Relaxed structures from a DFT study of the coincidence interface of tetragonal MoSi2(110) with O-terminated α-quartz SiO2(0001)

They can include metastable forms and reference structures, such as a clean host or a free molecule. Learned potentials proposed many of the starting structures, and made any amorphous part.

A slab (Mo40O84Si115), relaxed in r2SCAN with the first 21 atoms held:
239
Lattice="13.5521 0 0 6.7438 11.755 0 0 0 30.8272" pbc="T T F"
Si 2.774 0.022 23.661
Si 7.61 1.701 23.661
Si 12.445 3.381 23.661
Si 3.729 5.06 23.661
Si 8.564 6.739 23.661
Si 13.399 8.418 23.661
Si 18.235 10.098 23.661
O 2.814 1.564 24.3
O 7.65 3.244 24.3
O 12.485 4.923 24.3
O 17.321 6.602 24.3
O 8.604 8.282 24.3
O 13.439 9.961 24.3
O 18.275 11.64 24.3
O 7.929 0.579 24.827
O 12.765 2.258 24.827
O 4.048 3.938 24.827
O 8.884 5.617 24.827
O 13.719 7.296 24.827
O 18.554 8.976 24.827
O 9.838 10.655 24.827
Si 1.343 2.016 5.492
Si 5.869 2.023 5.49
Si 10.385 2.02 5.51
Si 3.536 3.288 5.488
Si 8.061 3.288 5.501
Si 12.572 3.285 5.508
Si 3.594 5.934 5.501
Si 8.12 5.937 5.516
Si 12.624 5.929 5.527
Si 5.79 7.212 5.516
Si 10.306 7.205 5.537
Si 14.819 7.206 5.528
Si 5.846 9.844 5.517
Si 10.352 9.847 5.521
Si 14.875 9.847 5.494
Si 8.038 11.113 5.511
Si 12.55 11.115 5.517
Si 17.069 11.114 5.494
Mo 3.575 0.688 5.577
Mo 8.097 0.689 5.585
Mo 12.617 0.684 5.58
Mo 5.829 4.626 5.579
Mo 10.342 4.617 5.601
Mo 14.856 4.617 5.586
Mo 8.077 8.521 5.61
Mo 12.582 8.518 5.592
Mo 17.108 8.519 5.593
Si 2.469 0.044 7.741
Si 6.981 0.047 7.738
Si 11.506 0.048 7.729
Si 4.694 1.332 7.724
Si 9.209 1.336 7.738
Si 13.726 1.333 7.729
Si 4.718 3.971 7.711
Si 13.74 3.967 7.737
Si 6.946 5.258 7.725
Si 15.966 5.259 7.742
Si 13.692 9.167 7.736
Si 18.217 9.17 7.743
Mo 2.441 2.656 7.762
Mo 6.956 2.663 7.769
Mo 11.48 2.653 7.78
Si 9.237 3.963 7.757
Si 11.457 5.248 7.757
Mo 4.688 6.574 7.795
Mo 9.212 6.565 7.814
Mo 13.722 6.565 7.799
Si 6.966 7.882 7.762
Si 11.475 7.879 7.766
Si 15.995 7.884 7.753
Si 9.187 9.168 7.768
Mo 6.942 10.478 7.79
Mo 11.453 10.482 7.782
Mo 15.976 10.474 7.77
Si 3.567 3.297 9.95
Mo 3.586 0.699 10.001
Mo 8.083 0.71 9.985
Mo 12.619 0.696 9.995
Si 1.328 2.012 10.002
Si 5.853 1.976 10.031
Si 10.37 1.973 10.049
Si 8.09 3.286 10.016
Mo 5.838 4.618 10.004
Mo 14.85 4.622 10.034
Si 3.563 5.911 10.039
Si 5.803 7.222 10.042
Si 14.828 7.222 10.032
Mo 12.576 8.513 10.032
Si 14.81 9.839 9.982
Si 5.808 9.852 10.034
Si 8.061 11.142 10.045
Si 12.58 11.14 10.046
Si 17.103 11.152 9.981
Si 12.607 3.29 10.061
Mo 10.352 4.582 10.064
Si 8.103 5.932 10.073
Si 12.583 5.909 10.087
Si 10.326 7.2 10.073
Mo 8.063 8.541 10.072
Mo 17.104 8.508 10.082
Si 10.327 9.832 10.069
Si 4.757 3.816 12.068
Mo 15.946 10.558 12.084
Si 11.497 0.021 12.241
Si 2.493 0.143 12.215
Si 13.806 1.372 12.226
Mo 2.496 2.671 12.216
Si 9.331 3.717 12.196
Si 6.882 5.199 12.219
Si 15.896 5.248 12.239
Mo 6.973 10.563 12.244
Si 6.998 0.051 12.334
Si 4.754 1.261 12.3
Si 9.17 1.264 12.344
Mo 6.961 2.642 12.295
Mo 11.579 2.558 12.313
Si 13.747 3.94 12.325
Mo 4.667 6.535 12.281
Mo 9.156 6.51 12.297
Mo 13.693 6.589 12.337
Si 11.48 7.849 12.304
Si 6.844 8.021 12.299
Si 15.849 8.04 12.275
Si 9.302 9.055 12.345
Si 13.646 9.238 12.302
Mo 11.448 10.457 12.262
Si 11.373 5.204 12.449
Si 18.223 9.31 12.379
Si 3.748 4.478 14.031
Si 7.159 6.598 14.081
Mo 8.426 4.548 14.209
Si 16.492 9.69 14.214
Mo 8.81 10.58 14.222
Mo 16.169 6.694 14.278
Si 2.234 1.526 14.414
Mo 4.695 7.946 14.542
Si 11.911 1.542 14.615
Si 5.772 3.101 14.572
Si 13.348 6.127 14.695
Si 11.374 10.212 14.729
O 14.412 5.108 15.442
O 15.411 9.616 15.449
O 12.958 0.622 15.49
O 5.053 1.94 15.483
O 6.211 6.772 15.513
O 10.901 8.794 15.464
O 10.629 1.602 15.589
O 6.651 4.172 15.594
O 1.862 2.569 15.665
O 9.366 3.906 15.711
O 12.158 6.483 15.727
O 7.669 10.197 15.661
O 12.252 11.109 15.786
O 16.88 7.559 16.123
Si 14.813 3.86 16.489
Si 11.202 7.569 16.525
Si 6.758 11.232 16.529
Si 5.098 0.721 16.595
Si 9.863 2.632 16.593
Si 6.28 5.471 16.589
Si 15.9 8.745 16.754
O 9.884 6.8 17.056
O 19.129 10.3 17.115
O 3.624 0.393 17.161
O 8.644 1.76 17.162
O 13.46 3.353 17.171
O 4.889 5.086 17.225
O 14.585 8.063 17.344
O 15.892 4.564 17.444
O 7.43 5.982 17.534
O 1.01 0.124 17.618
O 6.135 1.22 17.706
O 10.887 3.197 17.686
O 12.001 8.207 17.745
O 16.65 9.746 17.749
Si 2.497 0.096 18.322
Si 3.674 4.926 18.322
Si 8.785 6.549 18.264
Si 7.563 1.651 18.377
Si 12.347 3.333 18.383
Si 18.125 10.024 18.386
Si 13.439 8.341 18.479
O 7.552 3.12 19.043
O 8.556 7.963 18.988
O 13.57 9.833 19.031
O 9.522 10.416 19.011
O 12.463 4.748 19.12
O 17.154 6.335 19.084
O 18.51 8.659 19.148
O 3.964 3.654 19.24
O 18.138 11.376 19.227
O 2.586 1.355 19.293
O 12.592 2.022 19.268
O 9.095 5.342 19.274
O 7.95 0.466 19.378
O 13.61 7.151 19.515
Si 9.144 9.137 19.987
Si 8.323 4.136 20.093
Si 4.338 7.444 20.069
Si 14.114 10.904 20.147
Si 12.119 0.744 20.173
Si 3.404 2.441 20.189
Si 13.047 5.806 20.225
O 10.455 8.537 20.724
O 13.444 0.093 20.796
O 4.711 1.762 20.814
O 9.53 3.357 20.797
O 5.604 6.775 20.783
O 14.331 5.138 20.904
O 15.353 10.228 20.892
O 7.154 4.69 21.037
O 16.738 8.002 21.024
O 7.982 9.599 20.991
O 11.811 6.244 21.133
O 12.863 11.308 21.062
O 11.002 1.203 21.209
O 2.313 3.001 21.199
Si 5.239 0.648 21.893
Si 10.073 2.317 21.935
Si 6.188 5.704 21.883
Si 10.981 7.446 21.859
Si 15.858 9.057 21.908
Si 7.145 10.707 21.86
Si 14.895 4.042 21.97
O 8.77 1.581 22.508
O 13.602 3.251 22.5
O 4.885 4.951 22.472
O 9.674 6.728 22.453
O 14.56 8.311 22.487
O 5.828 10.009 22.466
O 10.679 11.68 22.488
O 6.185 1.398 22.94
O 11.971 8.175 22.89
O 8.114 11.425 22.911
O 10.996 3.12 22.965
O 15.808 4.814 23.028
O 7.114 6.451 22.955
O 16.805 9.761 22.981

A slab (Mo37O84Si109), relaxed in r2SCAN with the first 21 atoms held:
230
Lattice="13.5521 0 0 6.7438 11.755 0 0 0 30.8272" pbc="T T F"
Si 2.061 1.657 23.661
Si 6.896 3.337 23.661
Si 11.732 5.016 23.661
Si 16.567 6.695 23.661
Si 7.851 8.374 23.661
Si 12.686 10.054 23.661
Si 17.521 11.733 23.661
O 2.021 0.115 24.3
O 6.856 1.794 24.3
O 11.692 3.473 24.3
O 2.975 5.153 24.3
O 7.811 6.832 24.3
O 12.646 8.511 24.3
O 17.481 10.191 24.3
O 10.458 1.1 24.827
O 1.741 2.78 24.827
O 6.577 4.459 24.827
O 11.412 6.138 24.827
O 16.248 7.817 24.827
O 7.531 9.497 24.827
O 12.366 11.176 24.827
Si 8.132 2.401 6.236
Si 12.669 2.411 6.225
Si 5.809 3.67 6.246
Si 10.338 3.681 6.21
Si 14.863 3.678 6.245
Si 5.868 6.343 6.214
Si 10.404 6.343 6.198
Si 14.918 6.345 6.228
Si 8.072 7.611 6.211
Si 12.598 7.614 6.217
Si 17.107 7.607 6.243
Si 17.16 10.252 6.248
Mo 1.348 1.089 6.332
Mo 5.851 1.085 6.335
Mo 10.376 1.082 6.3
Si 3.623 2.407 6.273
Mo 3.586 5.002 6.302
Mo 8.096 5.004 6.272
Mo 12.638 5.004 6.283
Mo 5.841 8.946 6.305
Mo 14.879 8.941 6.312
Mo 10.362 8.95 6.303
Si 8.133 10.264 6.273
Si 12.645 10.256 6.266
Si 10.319 11.533 6.281
Si 14.831 11.53 6.264
Si 19.361 11.534 6.266
Si 6.987 4.362 8.441
Si 11.514 4.361 8.438
Si 4.697 5.65 8.443
Si 9.215 5.651 8.415
Si 13.743 5.661 8.441
Si 9.251 8.295 8.447
Si 4.735 0.441 8.52
Si 9.266 0.447 8.494
Si 13.794 0.454 8.514
Si 2.465 1.728 8.507
Si 6.959 1.732 8.499
Si 11.492 1.736 8.452
Mo 13.758 3.044 8.499
Mo 4.714 3.05 8.525
Mo 9.241 3.05 8.463
Si 16.028 4.361 8.473
Mo 6.971 6.974 8.461
Mo 11.495 6.97 8.454
Mo 16.012 6.971 8.491
Si 13.772 8.295 8.483
Si 18.275 8.291 8.469
Si 6.956 9.579 8.48
Si 11.474 9.586 8.489
Si 15.989 9.577 8.479
Mo 9.225 10.892 8.537
Mo 13.739 10.888 8.521
Mo 18.255 10.888 8.505
Mo 5.887 1.11 10.735
Mo 10.374 1.113 10.726
Si 8.131 2.414 10.695
Si 10.359 3.688 10.735
Si 14.86 3.657 10.72
Mo 3.582 5.025 10.717
Mo 8.096 5.004 10.687
Mo 12.618 5.014 10.681
Si 5.839 6.323 10.679
Si 10.349 6.309 10.655
Si 8.11 7.624 10.701
Si 12.644 7.638 10.707
Mo 5.839 8.928 10.749
Mo 10.367 8.909 10.712
Mo 14.876 8.92 10.733
Si 19.382 11.536 10.734
Mo 1.343 1.075 10.762
Si 12.597 2.389 10.805
Si 5.831 3.703 10.785
Si 14.895 6.315 10.769
Si 17.108 7.637 10.798
Si 8.137 10.243 10.809
Si 17.116 10.238 10.8
Si 12.608 10.293 10.813
Si 14.863 11.525 10.79
Si 3.632 2.382 10.906
Si 10.338 11.554 11.06
Si 7.063 1.77 12.831
Si 15.945 4.223 12.817
Mo 11.502 6.928 12.83
Si 9.373 0.476 12.93
Si 13.679 0.51 12.87
Mo 13.672 3.069 12.909
Si 11.536 4.358 12.894
Si 4.767 5.667 12.884
Si 9.243 5.659 12.88
Mo 6.99 6.949 12.867
Si 9.273 8.186 12.932
Si 11.559 9.508 12.942
Mo 9.254 3.101 12.982
Si 6.996 4.375 12.973
Si 13.722 5.646 12.958
Mo 16.06 6.873 13.027
Si 13.83 8.23 12.986
Si 18.275 8.265 13.003
Si 7.002 9.478 12.989
Mo 18.297 10.907 12.951
Mo 4.757 3.147 13.07
Mo 13.752 10.919 13.05
Mo 9.247 10.617 13.281
Si 15.945 9.641 13.569
Mo 11.452 1.871 13.919
Si 5.984 0.646 14.8
Si 16.316 5.361 15.047
O 15.129 10.32 14.994
O 4.847 1.856 15.08
O 9.779 3.161 15.061
Si 7.282 6.315 15.136
Si 18.951 10.249 15.126
Si 11.685 7.188 15.171
O 9.557 10.417 15.202
O 12.215 1.766 15.645
O 3.849 4.179 15.552
O 8.444 5.388 15.743
O 18.466 8.886 15.84
O 15.014 5.047 15.974
O 10.697 8.099 16.028
O 6.462 11.078 16.03
O 6.977 0.57 16.08
O 12.956 6.811 16.067
Si 9.314 4.109 16.315
O 6.189 6.564 16.294
Si 4.373 2.864 16.392
Si 14.706 11.032 16.447
Si 9.945 9.47 16.491
Si 12.924 0.78 16.731
Si 13.975 5.882 16.924
Si 5.255 7.73 16.944
O 10.577 4.828 17.031
O 3.263 2.063 17.217
O 5.69 3.287 17.173
O 8.602 8.909 17.195
O 16 11.584 17.228
O 14.253 1.486 17.263
O 8.332 3.332 17.338
O 13.743 10.028 17.252
O 17.43 7.032 17.354
O 11.047 10.246 17.386
O 13.101 4.82 17.73
O 11.817 0.394 17.804
O 14.86 6.873 17.809
O 6.098 8.462 18.073
Si 2.001 1.695 18.229
Si 6.959 3.336 18.229
Si 11.585 4.826 18.333
Si 12.434 10.045 18.259
Si 17.135 11.713 18.427
Si 16.313 6.737 18.516
Si 7.672 8.522 18.491
O 2.228 0.315 19.02
O 11.376 3.415 19.038
O 16.547 5.226 18.996
O 12.425 8.605 18.96
O 17.286 10.237 19.028
O 6.909 1.987 19.084
O 6.836 4.698 19.076
O 8.024 7.061 19.063
O 1.783 2.929 19.218
O 11.391 6.169 19.211
O 12.552 11.333 19.2
O 10.087 1.118 19.488
O 7.793 9.726 19.499
O 16.378 7.835 19.645
Si 7.289 5.952 20.038
Si 6.284 0.86 20.092
Si 15.92 4.176 20.093
Si 11.934 7.484 20.053
Si 10.852 2.39 20.194
Si 8.341 11.079 20.178
Si 16.871 9.247 20.259
O 5.979 6.624 20.713
O 4.994 1.489 20.811
O 14.692 4.887 20.835
O 10.711 8.178 20.841
O 7.051 11.753 20.84
O 13.199 7.052 20.949
O 12.16 1.972 21.023
O 9.704 3.162 20.979
O 3.589 3.703 21.007
O 15.612 9.912 20.978
O 7.45 0.396 21.078
O 8.394 5.451 21.075
O 18.178 8.922 21.119
O 9.537 10.615 21.126
Si 5.429 7.7 21.849
Si 13.157 1.02 21.905
Si 4.466 2.627 21.865
Si 9.265 4.389 21.946
Si 14.108 6.03 21.863
Si 10.274 9.373 21.886
Si 15.074 11.103 21.953
O 11.622 10.058 22.426
O 9.633 0.121 22.489
O 14.404 1.825 22.534
O 5.765 3.38 22.453
O 10.587 5.127 22.475
O 15.376 6.787 22.499
O 6.729 8.4 22.471
O 12.226 0.231 22.945
O 3.484 1.928 22.918
O 13.152 5.309 22.922
O 4.42 6.959 22.854
O 9.279 8.713 22.948
O 14.145 10.406 23.044
O 8.337 3.716 23.051

A slab (Mo37O84Si109), relaxed in r2SCAN with the first 21 atoms held:
230
Lattice="13.5521 0 0 6.7438 11.755 0 0 0 30.8272" pbc="T T F"
Si 2.061 1.657 23.661
Si 6.896 3.337 23.661
Si 11.732 5.016 23.661
Si 16.567 6.695 23.661
Si 7.851 8.374 23.661
Si 12.686 10.054 23.661
Si 17.521 11.733 23.661
O 2.021 0.115 24.3
O 6.856 1.794 24.3
O 11.692 3.473 24.3
O 2.975 5.153 24.3
O 7.811 6.832 24.3
O 12.646 8.511 24.3
O 17.481 10.191 24.3
O 10.458 1.1 24.827
O 1.741 2.78 24.827
O 6.577 4.459 24.827
O 11.412 6.138 24.827
O 16.248 7.817 24.827
O 7.531 9.497 24.827
O 12.366 11.176 24.827
Si 8.169 2.396 6.232
Si 12.706 2.407 6.222
Si 5.846 3.666 6.241
Si 10.375 3.677 6.207
Si 14.9 3.674 6.242
Si 5.905 6.338 6.21
Si 10.441 6.338 6.195
Si 14.954 6.34 6.225
Si 8.108 7.606 6.207
Si 12.634 7.609 6.214
Si 17.143 7.602 6.239
Si 17.196 10.248 6.244
Mo 1.384 1.085 6.329
Mo 5.887 1.081 6.33
Mo 10.412 1.078 6.297
Si 3.659 2.403 6.268
Mo 3.622 4.998 6.298
Mo 8.133 5 6.267
Mo 12.675 4.999 6.281
Mo 5.878 8.941 6.301
Mo 10.399 8.945 6.3
Mo 14.915 8.936 6.308
Si 8.169 10.259 6.269
Si 12.682 10.251 6.263
Si 10.356 11.528 6.277
Si 14.868 11.526 6.26
Si 19.398 11.529 6.262
Si 11.528 1.732 8.45
Si 7.024 4.358 8.436
Si 11.551 4.357 8.435
Si 4.733 5.646 8.439
Si 9.252 5.647 8.412
Si 13.779 5.657 8.438
Si 9.287 8.29 8.443
Si 0.278 0.449 8.51
Si 4.772 0.437 8.515
Si 9.302 0.443 8.491
Si 2.501 1.724 8.502
Si 6.996 1.728 8.494
Mo 4.751 3.046 8.519
Mo 9.278 3.046 8.459
Mo 13.795 3.04 8.497
Si 2.512 4.356 8.47
Mo 7.007 6.969 8.458
Mo 11.531 6.966 8.451
Mo 16.048 6.967 8.488
Si 4.758 8.286 8.466
Si 13.808 8.29 8.479
Si 6.992 9.575 8.476
Si 11.51 9.581 8.486
Si 16.024 9.572 8.475
Mo 9.261 10.887 8.533
Mo 13.775 10.884 8.517
Mo 18.291 10.883 8.501
Mo 5.924 1.107 10.729
Mo 10.409 1.109 10.723
Si 8.168 2.411 10.692
Si 10.396 3.684 10.733
Si 14.898 3.653 10.72
Mo 3.618 5.021 10.713
Mo 8.133 5.001 10.683
Mo 12.654 5.01 10.679
Si 5.873 6.319 10.677
Si 10.386 6.305 10.654
Si 8.146 7.62 10.697
Si 12.678 7.634 10.704
Mo 5.874 8.924 10.745
Mo 10.402 8.906 10.71
Mo 14.91 8.916 10.729
Si 19.418 11.532 10.729
Mo 1.378 1.071 10.758
Si 12.633 2.384 10.802
Si 5.869 3.7 10.777
Si 14.931 6.311 10.768
Si 17.142 7.634 10.795
Si 8.171 10.239 10.805
Si 17.15 10.234 10.796
Si 12.642 10.289 10.811
Si 14.897 11.521 10.789
Si 3.667 2.377 10.895
Si 10.374 11.551 11.055
Si 7.096 1.768 12.829
Si 2.434 4.225 12.824
Mo 11.536 6.925 12.828
Si 9.405 0.473 12.927
Si 13.715 0.503 12.867
Mo 13.712 3.062 12.906
Si 11.574 4.352 12.894
Si 4.798 5.656 12.886
Si 9.278 5.658 12.877
Mo 7.023 6.946 12.861
Si 9.305 8.184 12.928
Si 11.59 9.506 12.942
Mo 18.329 10.903 12.945
Mo 9.291 3.099 12.983
Si 7.032 4.371 12.967
Si 13.756 5.642 12.957
Mo 16.094 6.874 13.026
Si 13.863 8.229 12.982
Si 4.756 8.26 12.998
Si 7.033 9.475 12.987
Mo 13.782 10.919 13.049
Mo 4.795 3.135 13.052
Mo 9.276 10.617 13.275
Si 15.974 9.641 13.575
Mo 11.491 1.86 13.911
Si 6.005 0.667 14.796
O 15.149 10.327 14.995
O 4.869 1.881 15.081
O 9.783 3.163 15.065
Si 16.336 5.387 15.064
Si 7.296 6.314 15.131
Si 18.963 10.243 15.123
Si 11.693 7.2 15.169
O 9.563 10.422 15.199
O 12.232 1.755 15.643
O 3.848 4.204 15.59
O 8.448 5.387 15.752
O 18.466 8.881 15.833
O 15.017 5.088 15.971
O 10.68 8.094 16.014
O 6.464 11.065 16.042
O 6.998 0.581 16.076
O 12.963 6.853 16.08
Si 9.322 4.109 16.319
O 6.186 6.556 16.274
Si 4.388 2.881 16.4
Si 14.724 11.042 16.446
Si 9.95 9.474 16.489
Si 12.941 0.774 16.735
Si 13.98 5.914 16.928
Si 5.256 7.721 16.931
O 10.585 4.832 17.034
O 14.279 1.477 17.248
O 3.287 2.067 17.228
O 5.706 3.302 17.18
O 8.612 8.925 17.209
O 16.022 11.593 17.224
O 17.428 7.02 17.337
O 13.763 10.04 17.258
O 8.348 3.336 17.353
O 11.067 10.245 17.371
O 13.109 4.841 17.723
O 11.837 0.412 17.82
O 14.863 6.894 17.826
O 6.099 8.447 18.06
Si 2.016 1.696 18.227
Si 6.972 3.345 18.238
Si 11.595 4.833 18.331
Si 12.447 10.05 18.255
Si 17.15 11.727 18.43
Si 16.322 6.741 18.516
Si 7.669 8.534 18.493
O 2.239 0.319 19.025
O 11.407 3.417 19.035
O 16.546 5.229 18.994
O 12.431 8.61 18.956
O 17.299 10.253 19.035
O 6.911 1.994 19.089
O 6.852 4.709 19.087
O 8.031 7.08 19.08
O 1.781 2.931 19.213
O 11.395 6.173 19.214
O 12.554 11.338 19.198
O 10.09 1.133 19.487
O 7.751 9.753 19.488
O 16.418 7.839 19.641
Si 7.288 5.969 20.047
Si 6.286 0.863 20.092
Si 15.919 4.177 20.09
Si 11.94 7.489 20.051
Si 10.852 2.408 20.191
Si 8.331 11.088 20.177
Si 16.881 9.259 20.261
O 5.967 6.639 20.704
O 0.306 0.026 20.835
O 4.996 1.488 20.813
O 14.693 4.886 20.835
O 10.718 8.182 20.841
O 9.693 3.199 20.943
O 13.206 7.057 20.946
O 12.142 1.989 21.048
O 3.589 3.701 21.002
O 15.608 9.911 20.968
O 7.452 0.398 21.077
O 8.377 5.479 21.105
O 18.177 8.944 21.139
O 9.521 10.602 21.123
Si 13.151 1.033 21.911
Si 4.466 2.628 21.864
Si 9.257 4.4 21.945
Si 14.109 6.03 21.861
Si 5.426 7.71 21.851
Si 10.272 9.372 21.888
Si 15.074 11.101 21.95
O 11.616 10.065 22.429
O 9.635 0.115 22.486
O 14.399 1.834 22.542
O 5.762 3.381 22.455
O 10.584 5.126 22.478
O 15.377 6.786 22.498
O 6.732 8.399 22.469
O 12.228 0.229 22.948
O 3.482 1.927 22.915
O 13.149 5.311 22.919
O 4.421 6.962 22.855
O 8.339 3.701 23.044
O 9.282 8.707 22.951
O 14.144 10.402 23.039

A slab (Mo38O84Si111), relaxed in r2SCAN with the first 21 atoms held:
233
Lattice="13.5521 0 0 6.7438 11.755 0 0 0 30.8272" pbc="T T F"
Si 2.061 1.657 23.661
Si 6.896 3.337 23.661
Si 11.732 5.016 23.661
Si 16.567 6.695 23.661
Si 7.851 8.374 23.661
Si 12.686 10.054 23.661
Si 17.521 11.733 23.661
O 2.021 0.115 24.3
O 6.856 1.794 24.3
O 11.692 3.473 24.3
O 2.975 5.153 24.3
O 7.811 6.832 24.3
O 12.646 8.511 24.3
O 17.481 10.191 24.3
O 10.458 1.1 24.827
O 1.741 2.78 24.827
O 6.577 4.459 24.827
O 11.412 6.138 24.827
O 16.248 7.817 24.827
O 7.531 9.497 24.827
O 12.366 11.176 24.827
Si 3.465 0.199 5.912
Si 3.525 2.847 5.915
Si 5.715 4.123 5.92
Si 14.734 4.113 5.937
Si 5.772 6.766 5.928
Si 10.276 6.758 5.932
Si 14.795 6.763 5.899
Si 7.958 8.031 5.936
Si 12.479 8.027 5.928
Si 16.996 8.038 5.918
Si 8.012 10.68 5.915
Si 12.542 10.689 5.922
Si 17.052 10.693 5.949
Si 7.997 0.202 5.955
Si 12.493 0.2 5.966
Mo 1.221 1.522 5.999
Mo 5.768 1.527 6.003
Mo 10.27 1.521 6.047
Si 8.047 2.845 5.966
Si 12.541 2.836 5.958
Si 10.228 4.109 5.969
Mo 3.477 5.444 5.993
Mo 8.002 5.435 6.018
Mo 12.504 5.426 6.003
Mo 5.725 9.366 6.006
Mo 10.247 9.353 5.995
Mo 14.766 9.362 6.001
Si 4.648 0.882 8.14
Si 2.342 2.169 8.144
Si 15.917 4.792 8.148
Si 4.599 6.084 8.144
Si 13.624 6.075 8.145
Si 11.362 10.001 8.149
Si 15.878 10.013 8.148
Si 9.162 0.883 8.224
Si 13.666 0.878 8.174
Si 6.871 2.171 8.172
Si 11.378 2.168 8.209
Mo 4.619 3.481 8.184
Mo 9.133 3.484 8.239
Mo 13.644 3.475 8.208
Si 6.887 4.795 8.173
Si 11.4 4.785 8.187
Si 9.103 6.076 8.174
Mo 6.861 7.401 8.202
Mo 11.379 7.386 8.187
Mo 15.887 7.404 8.176
Si 9.133 8.71 8.16
Si 13.646 8.72 8.167
Si 18.17 8.717 8.163
Si 6.836 9.998 8.15
Mo 9.111 11.321 8.17
Mo 13.636 11.317 8.201
Mo 18.146 11.312 8.238
Si 3.509 0.215 10.381
Mo 1.231 1.521 10.427
Mo 5.759 1.531 10.425
Si 3.503 2.842 10.43
Mo 3.494 5.435 10.384
Mo 12.522 5.414 10.442
Si 10.245 6.729 10.414
Si 14.77 6.729 10.427
Si 12.496 8.044 10.409
Si 16.968 8.056 10.376
Mo 10.241 9.357 10.405
Mo 14.721 9.366 10.447
Si 7.989 10.673 10.399
Si 8.02 0.23 10.487
Si 12.501 0.215 10.51
Mo 10.26 1.54 10.49
Si 8.024 2.834 10.5
Si 12.523 2.819 10.534
Si 5.738 4.131 10.468
Si 14.78 4.115 10.466
Mo 7.983 5.437 10.479
Si 5.728 6.743 10.472
Si 7.987 8.054 10.479
Mo 5.735 9.343 10.454
Si 12.491 10.67 10.479
Si 10.261 4.105 10.552
Si 17.026 10.677 10.554
Si 18.02 8.589 12.493
Si 4.587 0.889 12.609
Si 2.411 2.061 12.626
Mo 4.587 3.469 12.598
Si 15.932 4.919 12.607
Mo 11.407 7.369 12.599
Mo 15.837 7.45 12.552
Mo 9.104 11.298 12.579
Si 13.629 0.919 12.668
Si 6.827 2.238 12.696
Si 11.54 4.677 12.736
Si 4.52 6.044 12.723
Si 9.164 6.082 12.655
Si 13.641 6.082 12.714
Mo 6.864 7.457 12.716
Si 9.198 8.685 12.705
Mo 13.664 8.764 12.721
Si 6.982 10.055 12.665
Mo 18.211 11.305 12.747
Mo 13.561 11.411 12.701
Si 9.266 0.822 12.757
Mo 9.179 3.497 12.804
Mo 13.841 3.477 12.771
Si 6.894 4.789 12.767
Si 11.307 10.018 12.753
Si 15.678 10.103 13.657
Mo 11.376 2.132 13.815
Si 5.479 9.415 14.33
Si 15.295 3.708 14.838
Si 6.302 0.534 14.895
O 9.705 3.414 14.905
Si 7.271 6.381 14.852
Si 8.577 11.188 14.902
Si 11.824 7.329 14.957
O 3.301 3.227 15.25
O 15.721 10.187 15.308
O 4.995 1.273 15.498
O 12.088 1.826 15.565
O 8.528 5.682 15.582
O 7.237 11.71 15.641
O 13.144 6.812 15.722
O 18.527 8.858 15.757
O 14.958 4.835 15.921
O 6.023 6.383 15.889
O 9.35 10.248 15.935
O 10.851 8.033 16.009
O 7.381 0.448 16.077
Si 9.213 4.303 16.202
Si 4.253 2.442 16.381
Si 13.089 0.963 16.529
Si 15.129 11.004 16.589
Si 14.056 5.914 16.741
Si 5.468 7.655 16.762
Si 10.295 9.305 16.854
O 5.402 3.334 17.075
O 8.058 3.558 17.071
O 10.462 4.839 17.084
O 14.16 1.913 17.286
O 11.57 10.189 17.261
O 16.332 11.736 17.326
O 3.234 1.74 17.389
O 15.117 6.876 17.448
O 12.21 0.074 17.527
O 6.754 8.296 17.463
O 14.215 10.05 17.513
O 4.228 7.129 17.596
O 13.049 5.087 17.654
O 9.372 8.7 17.995
Si 6.748 3.412 18.06
Si 1.882 1.696 18.31
Si 11.56 4.969 18.303
Si 12.803 10.05 18.342
Si 16.42 6.8 18.432
Si 17.568 11.666 18.375
Si 7.904 8.385 18.612
O 6.84 2.042 18.904
O 1.84 0.232 18.965
O 6.641 4.705 19.016
O 16.52 5.306 19.014
O 12.636 8.618 19.034
O 17.563 10.21 19.045
O 11.534 3.59 19.098
O 11.339 6.302 19.183
O 1.876 2.922 19.319
O 7.994 6.946 19.279
O 12.681 11.343 19.271
O 10.644 1.128 19.392
O 16.232 7.948 19.515
O 7.496 9.618 19.534
Si 6.334 0.966 20.045
Si 15.959 4.236 20.122
Si 7.176 5.814 20.109
Si 11.973 7.534 20.071
Si 11.062 2.482 20.188
Si 16.873 9.274 20.198
Si 8.119 10.97 20.175
O 5.024 1.566 20.765
O 5.903 6.529 20.797
O 10.759 8.26 20.831
O 15.63 10.069 20.826
O 9.78 3.063 20.945
O 14.7 4.883 20.866
O 6.896 11.67 20.919
O 7.53 0.594 21.048
O 3.636 3.803 21.047
O 13.181 7.022 20.993
O 9.417 10.565 21.03
O 12.315 2.161 21.124
O 8.269 5.193 21.089
O 18.07 8.813 21.153
Si 13.165 1.053 21.95
Si 4.476 2.665 21.861
Si 9.279 4.25 21.945
Si 14.116 6.022 21.885
Si 5.405 7.663 21.889
Si 10.239 9.419 21.869
Si 15.068 11.187 21.882
O 5.787 3.399 22.449
O 9.637 0.122 22.496
O 14.464 1.803 22.507
O 10.574 5.063 22.462
O 15.392 6.798 22.491
O 6.709 8.392 22.473
O 11.538 10.131 22.482
O 3.493 1.947 22.907
O 4.454 6.931 22.948
O 9.258 8.713 22.917
O 14.085 10.439 22.903
O 12.22 0.304 22.995
O 13.165 5.308 22.957
O 8.388 3.582 23.088
